Relaxed crystal structures

V9C2N4 (P-3c1), relaxed in r2SCAN:
{"group": "P-3c1", "cell": {"a": 4.939, "c": 14}, "sites": [["V", "6f", 0.3245, 0, 0.25], ["V", "12g", 0.0122, 0.3485, 0.5838], ["C", "4c", 0, 0, 0.1571], ["N", "4d", "1/3", "2/3", 0.1756], ["N", "4d", "1/3", "2/3", 0.4899]]}

Ti9C2N4 (P-3c1), relaxed in PBEsol:
{"group": "P-3c1", "cell": {"a": 5.178, "c": 14.408}, "sites": [["Ti", "6f", 0.326, 0, 0.25], ["Ti", "12g", 0.0117, 0.35, 0.5838], ["C", "4c", 0, 0, 0.1587], ["N", "4d", "1/3", "2/3", 0.1736], ["N", "4d", "1/3", "2/3", 0.4926]]}
